Relaxed surfaces of ScNiB2 (Pnma)

Miller indices refer to the conventional cell with roughly a = 5.5 Å, b = 5.0 Å, c = 5.9 Å. A slab's termination, or an adsorbate's site, needn't be the most stable one. Unless it was free, the lattice is the bulk crystal's, which may come from another functional.

A (111) slab (24 B, 12 Ni and 12 Sc atoms), relaxed in RPBE:
48
Lattice="7.6515 0 0 3.3661 6.9902 0 0 0 23.8157" pbc="T T F"
Sc 7.936 1.758 7.445
B 5.555 2.369 7.696
Ni 6.697 4.001 7.819
B 3.298 6.478 8.007
Ni 5.593 0.371 8.106
B 4.125 1.82 8.371
B 8.043 5.49 8.45
Sc 5.952 6.806 8.466
Sc 4.081 4.221 8.628
B 2.537 2.286 8.668
B 9.757 5.613 8.776
Ni 8.882 3.78 9.49
B 6.959 4.847 9.595
B 1.381 1.658 9.704
Ni 7.682 0.093 10.015
Sc 6.276 2.468 10.013
Sc 8.128 6.709 10.636
Ni 3.27 2.057 10.65
B 1.975 0.407 10.862
Ni 5.538 5.256 11.063
B 7.525 4.271 11.16
B 4.645 3.406 11.597
Sc 2.614 4.803 11.635
B 6.791 0.288 11.881
B 4.226 6.702 11.935
Sc 8.404 2.187 12.181
B 6.372 3.585 12.219
B 3.492 2.719 12.656
Ni 5.48 1.734 12.753
B 9.043 6.584 12.954
Sc 2.889 0.281 13.18
Ni 7.748 4.933 13.166
Sc 4.742 4.522 13.802
Ni 3.336 6.897 13.8
B 9.637 5.332 14.111
B 4.058 2.143 14.221
Ni 2.135 3.21 14.325
B 1.261 1.377 15.039
B 8.481 4.704 15.148
Sc 6.936 2.769 15.188
Sc 5.066 0.184 15.35
B 2.975 1.501 15.365
B 6.893 5.17 15.445
Ni 5.425 6.62 15.709
B 7.72 0.512 15.809
Ni 4.32 2.989 15.997
B 5.462 4.621 16.119
Sc 3.081 5.233 16.371

A (111) slab with S added as an adsorbate (24 B, 12 Ni, 1 S and 12 Sc atoms), relaxed in RPBE with the first 25 atoms held:
49
Lattice="7.6515 0 0 3.3661 6.9902 0 0 0 23.8157" pbc="T T F"
Sc 7.936 1.758 6.195
B 5.555 2.369 6.446
Ni 6.697 4.001 6.569
B 3.298 6.478 6.757
Ni 5.593 0.371 6.856
B 4.125 1.82 7.121
B 8.043 5.49 7.2
Sc 5.952 6.806 7.216
B 2.537 2.286 7.418
Sc 4.081 4.221 7.378
B 9.757 5.613 7.526
Ni 8.882 3.78 8.24
B 6.959 4.847 8.345
B 1.381 1.658 8.454
Ni 7.682 0.093 8.765
Sc 6.276 2.468 8.763
Ni 3.27 2.057 9.4
Sc 8.128 6.709 9.386
B 1.975 0.407 9.612
Ni 5.538 5.256 9.813
B 7.525 4.271 9.91
B 4.645 3.406 10.347
Sc 2.614 4.803 10.385
B 6.791 0.288 10.631
B 4.226 6.702 10.685
Sc 8.4 2.189 10.945
B 6.369 3.589 10.956
B 3.506 2.722 11.406
Ni 5.502 1.739 11.511
B 9.034 6.583 11.697
Sc 2.903 0.294 11.883
Ni 7.743 4.928 11.911
Sc 4.76 4.516 12.554
Ni 10.971 6.913 12.584
B 9.632 5.339 12.865
B 4.089 2.147 12.97
Ni 2.159 3.214 13.056
B 1.284 1.372 13.657
B 8.485 4.659 13.879
Sc 6.943 2.723 14.037
Sc 4.963 0.13 14.089
B 2.965 1.495 14.059
B 6.889 5.109 14.162
Ni 5.476 6.596 14.406
B 7.9 0.52 14.588
Ni 4.295 2.989 14.767
B 5.462 4.607 14.87
Sc 3.071 5.226 15.128
S 6.646 0.666 15.965
